Relaxed structures from a DFT study of C on Al's site next to F on O's site in Al2O3 (R-3c)

They can include metastable forms and reference structures, such as a clean host or a free molecule. Learned potentials proposed many of the starting structures, and made any amorphous part.

A periodic cell (Al75CFO113, charge +2), relaxed in HSE06:
190
Lattice="4.7529 10.9763 -4.3267 7.1293 -9.6043 -4.3267 -11.8822 -1.372 -4.3267" pbc="T T T"
O -0.7 -1.478 -11.911
O 1.696 0.122 -11.935
O -0.906 1.381 -11.899
Al 0.008 0.01 -11.06
Al -0.003 -2.749 -10.57
Al -2.381 1.375 -10.576
Al 2.383 1.387 -10.532
O -3.996 -1.253 -9.78
O 0.74 -1.254 -9.752
O -1.643 -5.385 -9.732
O -3.826 -4.115 -9.733
O 0.917 -4.134 -9.732
O -1.643 -2.856 -9.741
O 3.094 -2.867 -9.725
O 5.478 -1.263 -9.729
O -1.445 0.008 -9.743
O 3.298 0.005 -9.725
O -4.037 1.264 -9.726
O 0.733 1.267 -9.743
O 5.484 1.259 -9.727
O -1.657 2.87 -9.735
O 3.098 2.874 -9.726
O -3.84 4.121 -9.722
O 0.902 4.144 -9.731
O -1.675 5.415 -9.728
Al -4.754 -5.477 -8.891
Al -0.006 -5.472 -8.88
Al -2.369 -1.362 -8.912
Al 2.372 -1.377 -8.878
Al 7.138 -1.377 -8.889
Al -4.765 2.744 -8.894
Al -0.006 2.755 -8.899
Al 4.751 2.75 -8.879
Al -2.446 6.813 -8.831
Al -4.767 -8.211 -8.405
Al -2.373 -4.109 -8.418
Al 2.376 -4.121 -8.395
Al -4.755 -0.009 -8.434
Al 0.001 0.004 -8.414
Al 4.756 -0.002 -8.379
Al 9.517 0.002 -8.4
Al -2.39 4.097 -8.41
Al 2.37 4.127 -8.399
Al -4.796 8.16 -8.341
O -5.625 -1.377 -7.693
O -3.102 -8.321 -7.56
O -5.487 -6.726 -7.565
O -3.316 -5.456 -7.557
O 1.446 -5.509 -7.578
O -0.727 -4.221 -7.572
O 4.032 -4.244 -7.581
O -3.084 -2.623 -7.581
O 1.645 -2.633 -7.576
O 6.409 -2.641 -7.589
O -0.912 -1.366 -7.574
O 3.83 -1.373 -7.569
O 8.595 -1.379 -7.583
O -3.1 -0.115 -7.576
O 1.65 -0.111 -7.571
O 6.409 -0.114 -7.579
O -0.731 1.489 -7.578
O 4.023 1.489 -7.576
O 8.788 1.492 -7.578
O -3.318 2.724 -7.566
O 1.445 2.75 -7.576
O 6.207 2.741 -7.57
O -5.498 3.973 -7.551
O -0.743 4.013 -7.574
O 4.019 4.005 -7.569
O 8.782 4.002 -7.572
O -7.859 5.602 -7.575
O -3.122 5.59 -7.557
O 1.631 5.621 -7.585
O -5.684 6.82 -7.555
O -0.951 6.899 -7.608
O -3.138 8.127 -7.55
O -0.902 -9.578 -7.548
O -0.762 -6.712 -7.547
O -5.511 -4.187 -7.54
O -5.523 1.438 -7.521
Al -4.747 -2.659 -6.837
Al 2.379 1.373 -6.757
Al -7.138 -6.859 -6.733
Al 2.383 -6.867 -6.726
Al -2.415 -6.823 -6.699
Al 4.76 -2.755 -6.741
Al 0.006 -2.738 -6.736
Al 9.508 -2.74 -6.736
Al -2.375 1.357 -6.738
Al 7.13 1.367 -6.732
Al -7.159 1.463 -6.728
Al -4.765 5.45 -6.701
Al -0.011 5.496 -6.737
Al 4.752 5.481 -6.737
Al -2.376 9.602 -6.665
Al -2.37 -1.374 -6.265
Al 7.141 -1.374 -6.26
Al -0.014 2.748 -6.26
Al -9.526 2.764 -6.257
Al 7.124 6.847 -6.261
Al 2.388 -9.618 -6.206
Al -0.007 -5.478 -6.234
Al 4.757 -5.496 -6.249
Al -4.784 -5.447 -6.245
Al 2.394 -1.37 -6.233
Al -4.742 2.716 -6.241
Al 4.75 2.731 -6.24
Al -2.393 6.858 -6.211
Al 2.388 6.863 -6.247
O 5.496 -1.525 -5.453
O 3.106 -8.128 -5.413
O 0.916 -6.872 -5.422
O 5.69 -6.869 -5.41
O -1.667 -5.582 -5.404
O 3.104 -5.617 -5.414
O 7.864 -5.598 -5.399
O -8.776 -3.97 -5.409
O 0.722 -4.007 -5.411
O 5.486 -4.022 -5.404
O -4.115 -3.933 -5.394
O 3.291 -2.785 -5.45
O -1.462 -2.739 -5.407
O -6.479 -2.473 -5.363
O -4.054 -1.496 -5.408
O 0.738 -1.485 -5.398
O -8.414 -1.36 -5.392
C -7.125 -1.362 -5.399
O -6.489 -0.236 -5.394
O -1.658 0.102 -5.401
O 3.118 0.139 -5.392
O -3.852 1.336 -5.4
O -8.545 1.363 -5.41
O 0.897 1.361 -5.418
O 5.649 1.363 -5.399
O -6.401 2.541 -5.371
O -1.662 2.622 -5.411
O 3.082 2.643 -5.415
O -4.034 4.206 -5.402
O 0.718 4.23 -5.416
O 5.471 4.223 -5.396
O -1.459 5.488 -5.421
O 3.297 5.493 -5.411
O 0.724 6.754 -5.431
O 5.487 6.753 -5.406
O 3.129 8.351 -5.41
O 0.941 9.6 -5.401
Al 4.764 -8.236 -4.565
Al -2.381 -4.107 -4.571
Al 2.375 -4.134 -4.583
Al -0.015 -0.02 -4.57
Al -2.379 4.11 -4.566
Al 2.364 4.131 -4.581
Al 4.759 8.234 -4.571
Al 4.812 -0.103 -4.527
Al -4.671 -0.033 -4.504
Al -9.513 0.087 -4.499
Al 2.296 1.386 -4.17
Al 2.379 -6.869 -4.081
Al 0 -2.758 -4.091
Al 4.736 -2.766 -4.108
Al -2.353 1.376 -4.081
Al -0.004 5.485 -4.092
Al 4.75 5.502 -4.096
Al -4.67 -2.74 -4.017
Al -7.166 1.45 -3.971
O 3.979 -1.304 -3.382
O 1.641 -2.884 -3.251
O -5.492 1.222 -3.274
F 3.962 1.414 -3.305
O -0.919 4.108 -3.251
O 1.644 -5.391 -3.247
O -0.921 -4.122 -3.247
O 3.819 -4.129 -3.245
O -3.062 -2.84 -3.23
O -5.468 -1.282 -3.224
O -0.686 -1.259 -3.231
O -3.277 -0.006 -3.23
O 1.524 0.018 -3.207
O -0.7 1.252 -3.244
O -3.103 2.84 -3.244
O 1.655 2.856 -3.247
O 3.819 4.136 -3.244
O 1.645 5.378 -3.249
Al 2.443 -1.43 -2.512
Al -2.33 -1.358 -2.376
Al 0.005 2.747 -2.404
Al 0.05 0.008 -1.916
O 1.027 -1.328 -1.07
O -1.615 -0.11 -1.079
O 0.777 1.488 -1.076

A periodic cell (Al75CFO113, charge +1, net moment 1 μB), relaxed in HSE06:
190
Lattice="4.7529 10.9763 -4.3267 7.1293 -9.6043 -4.3267 -11.8822 -1.372 -4.3267" pbc="T T T"
O -0.707 -1.481 -11.907
O 1.679 0.119 -11.914
O -0.909 1.38 -11.898
Al 0.007 0.007 -11.058
Al -0.002 -2.749 -10.57
Al -2.379 1.376 -10.578
Al 2.381 1.386 -10.54
O -3.995 -1.25 -9.787
O -1.644 -5.386 -9.732
O -3.826 -4.117 -9.735
O 0.916 -4.134 -9.733
O -1.646 -2.856 -9.735
O 3.095 -2.869 -9.722
O 0.734 -1.257 -9.745
O 5.48 -1.262 -9.733
O -1.448 0.007 -9.741
O 3.297 0.003 -9.727
O -4.035 1.268 -9.732
O 0.73 1.268 -9.738
O 5.482 1.262 -9.729
O -1.655 2.87 -9.736
O 3.095 2.876 -9.722
O -3.838 4.124 -9.727
O 0.905 4.143 -9.733
O -1.666 5.412 -9.73
Al -4.752 -5.479 -8.892
Al -0.007 -5.483 -8.881
Al -2.378 -1.364 -8.905
Al 2.373 -1.375 -8.882
Al 7.136 -1.377 -8.893
Al -4.762 2.747 -8.895
Al 4.751 2.75 -8.884
Al -0.005 2.757 -8.9
Al -2.413 6.845 -8.849
Al -4.758 -8.217 -8.408
Al -2.383 -4.1 -8.407
Al 2.374 -4.119 -8.4
Al -4.755 -0.001 -8.439
Al -0.003 0.003 -8.413
Al 4.756 -0.002 -8.402
Al 9.517 0 -8.404
Al -2.388 4.11 -8.412
Al 2.372 4.129 -8.403
Al -4.773 8.189 -8.365
O -5.628 -1.358 -7.706
O -3.106 -8.327 -7.563
O -5.484 -6.731 -7.569
O -0.752 -6.726 -7.554
O -3.312 -5.462 -7.56
O 1.447 -5.502 -7.575
O -0.731 -4.222 -7.569
O 4.032 -4.242 -7.583
O -3.113 -2.619 -7.572
O 1.642 -2.632 -7.576
O 6.411 -2.642 -7.591
O -0.92 -1.368 -7.573
O 3.83 -1.372 -7.575
O 8.596 -1.382 -7.581
O -3.101 -0.108 -7.581
O 1.647 -0.111 -7.572
O 6.409 -0.114 -7.585
O -0.733 1.49 -7.578
O 4.023 1.49 -7.582
O 8.787 1.492 -7.579
O -3.314 2.731 -7.57
O 6.208 2.745 -7.573
O 1.446 2.751 -7.576
O -5.493 3.982 -7.555
O -0.739 4.013 -7.574
O 4.021 4.009 -7.568
O 8.783 4.005 -7.572
O -7.856 5.598 -7.57
O -3.115 5.592 -7.561
O 1.637 5.618 -7.58
O -5.677 6.836 -7.56
O -0.94 6.886 -7.588
O -0.924 -9.564 -7.523
O -5.507 -4.195 -7.549
O -5.514 1.45 -7.535
O -3.137 8.104 -7.53
Al -4.817 -2.639 -6.798
Al 2.381 1.372 -6.761
Al -7.134 -6.856 -6.733
Al 2.38 -6.864 -6.725
Al -2.407 -6.833 -6.708
Al 4.76 -2.752 -6.745
Al 0.001 -2.736 -6.731
Al 9.51 -2.746 -6.73
Al -7.139 1.392 -6.697
Al -2.378 1.36 -6.737
Al 7.127 1.367 -6.737
Al -4.759 5.463 -6.71
Al -0.007 5.497 -6.735
Al 4.756 5.486 -6.731
Al -2.375 9.603 -6.709
Al 4.757 -5.495 -6.251
Al -2.388 -1.378 -6.263
Al 7.142 -1.373 -6.262
Al -0.013 2.749 -6.261
Al -9.51 2.75 -6.254
Al 7.129 6.866 -6.259
Al 2.388 -9.614 -6.214
Al -0.008 -5.478 -6.237
Al -4.776 -5.444 -6.25
Al 2.394 -1.37 -6.235
Al -4.748 2.723 -6.247
Al 4.75 2.734 -6.245
Al -2.39 6.858 -6.219
Al 2.389 6.864 -6.247
O 3.292 -2.786 -5.457
O 5.498 -1.521 -5.459
O 3.108 -8.124 -5.409
O 0.916 -6.864 -5.416
O 5.689 -6.868 -5.411
O -1.667 -5.58 -5.405
O 3.105 -5.612 -5.413
O 7.866 -5.6 -5.403
O -8.765 -3.976 -5.408
O 0.723 -4.004 -5.406
O 5.488 -4.022 -5.409
O -4.109 -3.941 -5.391
O -1.463 -2.737 -5.406
O -6.404 -2.518 -5.361
O -4.054 -1.48 -5.406
O 0.736 -1.483 -5.401
O -8.491 -1.402 -5.379
O -6.491 -0.146 -5.378
O -1.66 0.103 -5.405
O 3.116 0.139 -5.4
O -3.853 1.347 -5.403
O -8.56 1.357 -5.408
O 0.895 1.361 -5.422
O 5.649 1.368 -5.41
O -6.399 2.547 -5.374
O -1.661 2.624 -5.412
O 3.082 2.641 -5.419
O -4.034 4.21 -5.405
O 0.722 4.228 -5.414
O 5.474 4.225 -5.4
O -1.457 5.485 -5.417
O 3.299 5.491 -5.405
O 0.73 6.751 -5.424
O 5.489 6.754 -5.404
O 3.131 8.351 -5.41
O 0.944 9.602 -5.398
C -7.128 -1.36 -5.147
Al 4.764 -8.236 -4.566
Al -2.39 -4.1 -4.57
Al 2.377 -4.124 -4.577
Al -0.018 -0.019 -4.57
Al -2.38 4.111 -4.567
Al 2.37 4.125 -4.574
Al 4.769 8.238 -4.57
Al 4.813 -0.099 -4.52
Al -9.504 0.045 -4.515
Al -4.713 -0.019 -4.52
Al 2.294 1.381 -4.172
Al 2.38 -6.863 -4.082
Al 0.011 -2.753 -4.081
Al 4.741 -2.765 -4.111
Al -2.363 1.372 -4.084
Al 0.001 5.483 -4.092
Al 4.749 5.489 -4.085
Al -4.706 -2.733 -4.04
Al -7.155 1.416 -3.997
O 3.991 -1.307 -3.397
O -5.487 1.238 -3.254
F 3.955 1.392 -3.318
O 1.653 2.85 -3.252
O -0.917 4.107 -3.251
O 1.646 -5.382 -3.246
O -0.919 -4.117 -3.242
O 3.825 -4.129 -3.249
O 1.657 -2.862 -3.243
O -3.078 -2.841 -3.235
O -5.447 -1.27 -3.202
O -0.694 -1.258 -3.234
O -3.281 0 -3.234
O 1.513 0.018 -3.219
O -0.706 1.253 -3.247
O -3.103 2.844 -3.244
O 3.833 4.107 -3.234
O 1.652 5.371 -3.248
Al 2.49 -1.384 -2.475
Al -2.343 -1.359 -2.385
Al 0.006 2.744 -2.404
Al 0.047 0.002 -1.92
O 1.016 -1.329 -1.068
O -1.617 -0.11 -1.081
O 0.769 1.483 -1.077

A periodic cell (Al75CFO113), relaxed in HSE06:
190
Lattice="4.7529 10.9763 -4.3267 7.1293 -9.6043 -4.3267 -11.8822 -1.372 -4.3267" pbc="T T T"
O -0.712 -1.483 -11.9
O 1.664 0.122 -11.902
O -0.916 1.38 -11.894
Al 0.006 0.007 -11.054
Al -0.004 -2.751 -10.57
Al -2.385 1.374 -10.576
Al 2.385 1.385 -10.52
O -4.001 -1.25 -9.791
O 5.495 -1.27 -9.754
O -1.649 -5.383 -9.729
O -3.83 -4.114 -9.734
O 0.911 -4.136 -9.732
O -1.649 -2.856 -9.731
O 3.088 -2.889 -9.707
O 0.727 -1.26 -9.74
O -1.453 0.006 -9.738
O 3.28 -0.006 -9.746
O -4.038 1.267 -9.731
O 0.723 1.269 -9.729
O 5.482 1.28 -9.75
O -1.656 2.866 -9.733
O 3.08 2.893 -9.705
O -3.841 4.119 -9.731
O 0.899 4.149 -9.728
O -1.666 5.404 -9.728
Al -4.753 -5.476 -8.89
Al -0.012 -5.481 -8.879
Al -2.386 -1.365 -8.902
Al 2.379 -1.371 -8.894
Al 7.128 -1.374 -8.906
Al -4.764 2.745 -8.893
Al 4.753 2.742 -8.897
Al -0.005 2.758 -8.896
Al -2.412 6.838 -8.841
Al 4.756 -0.002 -8.518
Al -4.767 -8.213 -8.405
Al -2.391 -4.094 -8.4
Al 2.372 -4.117 -8.398
Al -4.757 0.002 -8.441
Al -0.005 0.001 -8.411
Al 9.515 -0.003 -8.402
Al -2.388 4.101 -8.409
Al 2.375 4.129 -8.401
Al -4.781 8.198 -8.376
O -5.635 -1.347 -7.705
O -3.14 -8.311 -7.557
O -5.491 -6.725 -7.569
O -0.75 -6.716 -7.556
O -3.315 -5.46 -7.559
O 1.447 -5.496 -7.57
O -0.734 -4.215 -7.566
O 4.033 -4.241 -7.579
O -3.125 -2.616 -7.568
O 1.638 -2.631 -7.572
O 6.412 -2.646 -7.589
O -0.924 -1.369 -7.572
O 3.831 -1.367 -7.593
O 8.597 -1.385 -7.578
O -3.102 -0.106 -7.584
O 1.642 -0.111 -7.569
O 6.403 -0.115 -7.604
O -0.735 1.488 -7.574
O 4.026 1.486 -7.6
O 8.786 1.492 -7.576
O -3.315 2.723 -7.57
O 1.447 2.749 -7.572
O 6.21 2.749 -7.571
O -5.493 3.979 -7.554
O -0.736 4.007 -7.57
O 4.024 4.011 -7.564
O 8.782 4.007 -7.568
O -7.86 5.591 -7.567
O -3.112 5.556 -7.556
O 1.642 5.614 -7.573
O -5.687 6.831 -7.562
O -0.935 6.872 -7.576
O -0.988 -9.457 -7.476
O -5.51 -4.19 -7.542
O -5.516 1.446 -7.53
O -3.197 7.996 -7.487
Al -2.375 9.605 -7.05
Al 4.757 -2.739 -6.754
Al -4.855 -2.621 -6.768
Al 2.394 1.367 -6.769
Al -7.136 -6.853 -6.729
Al 2.381 -6.863 -6.721
Al -2.409 -6.838 -6.71
Al 0.001 -2.733 -6.727
Al 9.506 -2.748 -6.725
Al -7.135 1.355 -6.67
Al -2.38 1.357 -6.733
Al 7.117 1.359 -6.746
Al -4.755 5.463 -6.712
Al -0.008 5.495 -6.731
Al 4.759 5.484 -6.726
Al -2.393 -1.382 -6.264
Al 7.137 -1.371 -6.273
Al -9.506 2.748 -6.253
Al -0.009 2.745 -6.26
Al 4.75 2.73 -6.257
Al 7.128 6.87 -6.259
Al 2.385 -9.618 -6.196
Al -0.009 -5.476 -6.237
Al 4.758 -5.49 -6.25
Al -4.777 -5.44 -6.247
Al 2.396 -1.367 -6.247
Al -4.753 2.721 -6.245
Al -2.391 6.862 -6.202
Al 2.391 6.864 -6.246
O 3.293 -2.781 -5.461
O 5.498 -1.518 -5.462
O 3.112 -8.119 -5.401
O 0.916 -6.856 -5.411
O 5.686 -6.865 -5.408
O -1.666 -5.575 -5.404
O 3.106 -5.608 -5.411
O 7.862 -5.595 -5.407
O -8.764 -3.989 -5.412
O 0.725 -4.002 -5.403
O 5.489 -4.018 -5.408
O -4.096 -3.949 -5.387
O -1.458 -2.735 -5.404
O -4.045 -1.474 -5.411
O 0.739 -1.482 -5.4
O -1.655 0.103 -5.409
O 3.117 0.138 -5.402
O -8.575 1.363 -5.412
O -3.847 1.351 -5.401
O 0.897 1.358 -5.42
O 5.647 1.368 -5.414
O -6.401 2.56 -5.373
O -1.657 2.625 -5.409
O 3.085 2.637 -5.421
O -4.037 4.202 -5.399
O 0.725 4.224 -5.411
O 5.474 4.221 -5.399
O -1.456 5.479 -5.408
O 3.3 5.487 -5.4
O 0.736 6.747 -5.419
O 5.488 6.748 -5.402
O 3.135 8.347 -5.409
O 0.964 9.606 -5.382
O -6.371 -2.538 -5.294
O -8.522 -1.425 -5.307
O -6.494 -0.101 -5.304
C -7.134 -1.363 -4.825
Al 4.765 -8.238 -4.564
Al -2.385 -4.098 -4.567
Al 2.38 -4.118 -4.574
Al -0.016 -0.02 -4.569
Al -2.382 4.111 -4.564
Al 2.374 4.118 -4.57
Al 4.769 8.232 -4.566
Al 4.813 -0.097 -4.519
Al -9.512 0.049 -4.505
Al -4.709 -0.015 -4.512
Al 2.295 1.377 -4.173
Al 2.379 -6.861 -4.08
Al 0.019 -2.75 -4.075
Al 4.744 -2.763 -4.113
Al -4.708 -2.744 -4.05
Al -2.356 1.377 -4.081
Al 0.002 5.482 -4.09
Al 4.747 5.479 -4.078
Al -7.143 1.418 -4.009
O 3.998 -1.307 -3.398
O 3.826 -4.129 -3.253
F 3.95 1.38 -3.314
O 1.651 2.848 -3.255
O 1.648 -5.38 -3.244
O -0.912 -4.119 -3.239
O 1.664 -2.854 -3.239
O -3.069 -2.848 -3.236
O -5.323 -1.27 -3.158
O -0.691 -1.257 -3.233
O -3.251 0.02 -3.23
O 1.519 0.018 -3.211
O -5.477 1.249 -3.242
O -0.699 1.256 -3.248
O -3.099 2.849 -3.24
O -0.915 4.106 -3.247
O 3.838 4.093 -3.23
O 1.654 5.368 -3.246
Al -2.345 -1.355 -2.387
Al 2.519 -1.365 -2.447
Al 0.009 2.744 -2.399
Al 0.051 0 -1.917
O 1.004 -1.337 -1.064
O -1.609 -0.109 -1.075
O 0.761 1.487 -1.075

A periodic cell (Al75CFO113, charge +2), relaxed in DD-r2SCAN (32.2% exact exchange):
190
Lattice="4.7188 10.8976 -4.2966 7.0782 -9.5354 -4.2966 -11.797 -1.3622 -4.2966" pbc="T T T"
O 1.682 0.119 -11.852
O -0.697 -1.468 -11.828
O -0.9 1.37 -11.816
Al 0.006 0.009 -10.982
Al -0.004 -2.73 -10.497
Al -2.365 1.365 -10.503
Al 2.364 1.376 -10.461
O -1.632 -5.349 -9.665
O -3.8 -4.086 -9.665
O 0.909 -4.105 -9.664
O -1.633 -2.836 -9.672
O 3.072 -2.846 -9.658
O 5.438 -1.255 -9.662
O -3.97 -1.245 -9.71
O 0.733 -1.247 -9.684
O -1.437 0.007 -9.675
O 3.272 0.004 -9.658
O -4.008 1.255 -9.659
O 0.726 1.258 -9.675
O 5.443 1.25 -9.66
O -1.646 2.848 -9.667
O 3.075 2.851 -9.659
O -3.815 4.091 -9.655
O 0.894 4.113 -9.664
O -1.663 5.376 -9.661
Al -4.721 -5.438 -8.829
Al -0.007 -5.434 -8.818
Al -2.354 -1.354 -8.848
Al 2.354 -1.368 -8.816
Al 7.085 -1.368 -8.826
Al -4.732 2.723 -8.832
Al -0.007 2.734 -8.836
Al 4.715 2.73 -8.817
Al -2.427 6.764 -8.77
Al -2.358 -4.079 -8.359
Al -4.722 -0.008 -8.376
Al 0 0.003 -8.356
Al -2.374 4.068 -8.352
Al -4.734 -8.153 -8.348
Al 2.357 -4.092 -8.337
Al 4.72 -0.003 -8.322
Al 9.447 0.001 -8.342
Al 2.351 4.097 -8.342
Al -4.762 8.1 -8.284
O -5.587 -1.366 -7.636
O -0.945 6.849 -7.555
O -0.895 -9.512 -7.499
O -3.081 -8.262 -7.508
O -5.449 -6.68 -7.512
O -0.758 -6.666 -7.496
O 1.435 -5.47 -7.526
O -3.293 -5.417 -7.504
O -5.473 -4.158 -7.488
O -0.724 -4.191 -7.519
O 4.001 -4.213 -7.528
O -3.066 -2.605 -7.527
O 1.632 -2.616 -7.523
O 6.361 -2.623 -7.536
O -0.907 -1.357 -7.521
O 3.802 -1.364 -7.517
O 8.532 -1.369 -7.529
O -3.08 -0.114 -7.524
O 1.636 -0.11 -7.518
O 6.361 -0.113 -7.526
O -5.485 1.427 -7.471
O -0.728 1.477 -7.525
O 3.992 1.477 -7.524
O 8.723 1.48 -7.525
O -3.295 2.705 -7.514
O 1.435 2.73 -7.523
O 6.161 2.721 -7.517
O -5.461 3.945 -7.499
O -0.739 3.985 -7.522
O 3.989 3.977 -7.516
O 8.717 3.974 -7.519
O -3.101 5.55 -7.505
O -7.804 5.56 -7.521
O 1.618 5.58 -7.532
O -5.643 6.77 -7.503
O -3.115 8.07 -7.501
Al -4.717 -2.642 -6.786
Al -7.088 -6.81 -6.686
Al -2.398 -6.775 -6.652
Al 2.364 -6.818 -6.679
Al 0.005 -2.719 -6.688
Al 4.724 -2.736 -6.693
Al 9.438 -2.722 -6.688
Al -2.359 1.347 -6.69
Al -7.107 1.445 -6.681
Al 2.361 1.363 -6.709
Al 7.077 1.357 -6.685
Al -4.732 5.411 -6.654
Al 4.716 5.441 -6.689
Al -0.012 5.456 -6.69
Al -2.36 9.533 -6.618
Al 2.369 -9.549 -6.165
Al 4.722 -5.457 -6.206
Al -4.75 -5.41 -6.203
Al -0.009 -5.439 -6.192
Al -2.355 -1.365 -6.222
Al 2.375 -1.36 -6.191
Al 7.087 -1.364 -6.217
Al -9.457 2.742 -6.215
Al -4.71 2.697 -6.199
Al -0.014 2.728 -6.217
Al 4.714 2.712 -6.198
Al -2.376 6.808 -6.169
Al 2.369 6.813 -6.204
Al 7.072 6.799 -6.218
O 3.083 -8.07 -5.376
O 0.907 -6.823 -5.385
O 5.647 -6.82 -5.372
O 3.081 -5.576 -5.376
O 7.807 -5.558 -5.361
O -1.656 -5.542 -5.367
O 0.716 -3.979 -5.373
O 5.446 -3.993 -5.367
O -8.713 -3.942 -5.371
O -4.087 -3.907 -5.356
O 3.265 -2.764 -5.41
O -1.454 -2.72 -5.369
O -4.027 -1.484 -5.371
O 0.732 -1.474 -5.36
O 5.455 -1.512 -5.413
O -8.357 -1.352 -5.361
C -7.075 -1.354 -5.37
O -6.444 -0.232 -5.363
O -1.647 0.1 -5.363
O 3.095 0.137 -5.354
O -8.486 1.35 -5.374
O -3.827 1.327 -5.364
O 0.89 1.351 -5.38
O 5.606 1.353 -5.361
O -1.651 2.603 -5.374
O 3.06 2.623 -5.376
O -4.006 4.175 -5.365
O 0.713 4.198 -5.378
O 5.431 4.192 -5.359
O -1.451 5.448 -5.383
O 3.271 5.453 -5.373
O 0.718 6.706 -5.393
O 5.447 6.705 -5.368
O 3.106 8.29 -5.372
O 0.931 9.531 -5.365
O -6.431 -2.458 -5.33
O -6.356 2.521 -5.334
Al 4.728 -8.177 -4.533
Al -2.366 -4.078 -4.538
Al 2.357 -4.104 -4.55
Al 4.775 -0.099 -4.493
Al -4.641 -0.032 -4.473
Al -0.016 -0.02 -4.537
Al -9.447 0.083 -4.469
Al -2.363 4.08 -4.533
Al 2.346 4.101 -4.548
Al 4.724 8.174 -4.538
Al 2.36 -6.82 -4.054
Al -0.001 -2.738 -4.062
Al 4.701 -2.745 -4.08
Al -2.338 1.366 -4.053
Al 2.28 1.374 -4.14
Al -0.005 5.445 -4.064
Al 4.714 5.46 -4.068
Al -4.639 -2.72 -3.99
Al -7.116 1.438 -3.947
O 3.949 -1.294 -3.355
O -5.455 1.213 -3.252
F 3.934 1.4 -3.284
O 1.631 -5.353 -3.224
O -0.915 -4.092 -3.224
O 3.791 -4.099 -3.222
O 1.628 -2.862 -3.228
O -3.043 -2.819 -3.208
O -5.434 -1.273 -3.205
O -0.683 -1.251 -3.209
O -3.256 -0.007 -3.209
O 1.511 0.018 -3.186
O -0.697 1.243 -3.221
O -3.082 2.818 -3.222
O 1.642 2.833 -3.224
O -0.913 4.077 -3.229
O 3.792 4.102 -3.221
O 1.632 5.338 -3.226
Al 2.424 -1.417 -2.49
Al -2.315 -1.35 -2.36
Al 0.004 2.727 -2.387
Al 0.046 0.007 -1.903
O 1.017 -1.319 -1.062
O -1.605 -0.109 -1.072
O 0.77 1.476 -1.069
